Relaxed surfaces of NdCoB5O10 (P21/c)

Miller indices refer to the conventional cell with roughly a = 8.7 Å, b = 7.6 Å, c = 12.6 Å, beta = 131.0°. A slab's termination, or an adsorbate's site, needn't be the most stable one. Unless it was free, the lattice is the bulk crystal's, which may come from another functional.

A (10-1) slab with O2H added as an adsorbate (20 B, 4 Co, 1 H, 4 Nd and 42 O atoms, net moment 11 μB), relaxed in r2SCAN+U with the first 19 atoms held:
71
Lattice="7.6184 0 0 0 9.4533 0 0 0 24.6722" pbc="T T F"
O 5.676 7.161 6.605
O 3.355 6.327 6.726
O 1.207 5.278 6.782
B 6.274 8.349 6.941
O 5.525 0.066 6.983
B 2.463 5.405 7.224
Co 7.266 6.075 7.448
B 4.482 6.752 7.442
O 7.538 8.271 7.427
B 4.405 9.359 7.852
O 4.032 8.092 8.202
O 2.95 4.569 8.277
O 0.724 0.933 8.378
O 3.978 1.052 8.415
O 5.051 5.791 8.364
Nd 6.253 2.017 8.602
B 0.312 9.069 8.65
O 0.219 3.624 9.034
B 4.099 5.014 9.129
O 0.342 5.977 9.394
O 6.565 9.237 9.436
Nd 2.272 2.356 9.45
O 1.157 8.239 9.478
O 4.643 3.702 9.636
B 0.697 4.693 9.698
Co 3.137 8.095 10.105
O 3.613 5.872 10.257
B 0.638 7.131 10.26
B 6.163 8.434 10.455
O 1.644 4.459 10.688
O 5.906 2.196 10.949
O 6.994 7.462 10.942
B 5.101 3.477 11.007
O 2.678 0.502 11.128
B 2.502 5.556 11.146
O 4.932 8.529 11.061
O 0.602 1.548 11.231
O 1.698 6.82 11.25
O 5.949 4.564 11.462
B 1.443 0.585 11.739
B 6.982 1.887 11.946
O 3.99 3.153 11.901
Co 4.473 0.897 12.052
B 6.904 4.332 12.435
O 2.983 5.31 12.523
O 6.442 0.79 12.719
Nd 5.345 6.708 12.706
O 7.286 3.063 12.776
O 1.051 9.269 12.785
B 3.522 4.02 12.995
O 7.359 5.391 13.117
B 7.284 9.394 13.554
Nd 1.391 6.949 13.72
O 3.655 8.09 13.719
O 2.571 3.256 13.787
O 6.863 8.073 13.785
O 4.694 4.44 13.874
O 3.599 1.022 14.04
B 3.185 9.177 14.33
B 3.009 2.241 14.667
Co 0.548 3.475 14.692
O 7.61 0.698 14.804
B 5.204 3.716 14.92
B 1.254 0.713 15.223
O 2.084 9.034 15.202
O 1.861 1.928 15.516
O 4.164 2.83 15.523
O 6.385 3.654 15.456
O 1.206 5.253 15.47
O 2.468 5.667 15.528
H 4.597 2.212 16.126

A (10-1) slab (20 B, 4 Co, 4 Nd and 40 O atoms, net moment 12 μB), relaxed in r2SCAN+U with the first 19 atoms held:
68
Lattice="7.6184 0 0 0 9.4533 0 0 0 24.6722" pbc="T T F"
O 5.676 7.161 6.605
O 3.355 6.327 6.726
O 1.207 5.278 6.782
B 6.274 8.349 6.941
O 5.525 0.066 6.983
B 2.463 5.405 7.224
Co 7.266 6.075 7.448
B 4.482 6.752 7.442
O 7.538 8.271 7.427
B 4.405 9.359 7.852
O 4.032 8.092 8.202
O 2.95 4.569 8.277
O 0.724 0.933 8.378
O 3.978 1.052 8.415
O 5.051 5.791 8.364
Nd 6.253 2.017 8.602
B 0.312 9.069 8.65
O 0.219 3.624 9.034
B 4.099 5.014 9.129
Nd 2.279 2.364 9.447
O 0.337 5.977 9.391
O 6.56 9.232 9.445
O 1.157 8.238 9.471
O 4.651 3.71 9.644
B 0.693 4.693 9.697
Co 3.151 8.101 10.098
B 0.632 7.133 10.244
O 3.62 5.866 10.264
B 6.159 8.431 10.471
O 1.643 4.459 10.683
O 5.904 2.193 10.945
B 5.099 3.479 11.025
O 7.002 7.46 10.951
O 2.677 0.5 11.092
B 2.51 5.539 11.148
O 4.931 8.516 11.081
O 0.605 1.557 11.223
O 1.703 6.823 11.23
O 5.968 4.557 11.489
B 1.449 0.585 11.703
B 6.975 1.882 11.931
O 3.989 3.153 11.909
Co 4.456 0.915 12.075
B 6.916 4.322 12.476
O 2.958 5.308 12.529
O 6.451 0.776 12.703
Nd 5.331 6.652 12.725
O 1.048 9.238 12.728
O 7.269 3.038 12.785
B 3.509 4.004 13.044
O 7.392 5.392 13.138
B 7.296 9.399 13.524
Nd 1.358 6.999 13.574
O 2.559 3.226 13.809
O 3.632 7.968 13.753
O 6.885 8.082 13.797
O 4.658 4.451 13.897
O 3.577 0.927 13.972
B 3.204 9.111 14.319
O 0.07 0.744 14.748
B 3.125 2.267 14.732
Co 0.336 2.938 14.729
B 5.142 3.615 14.952
B 1.335 0.667 15.232
O 2.085 8.95 15.188
O 4.252 2.693 15.45
O 6.4 3.743 15.393
O 1.932 1.856 15.568
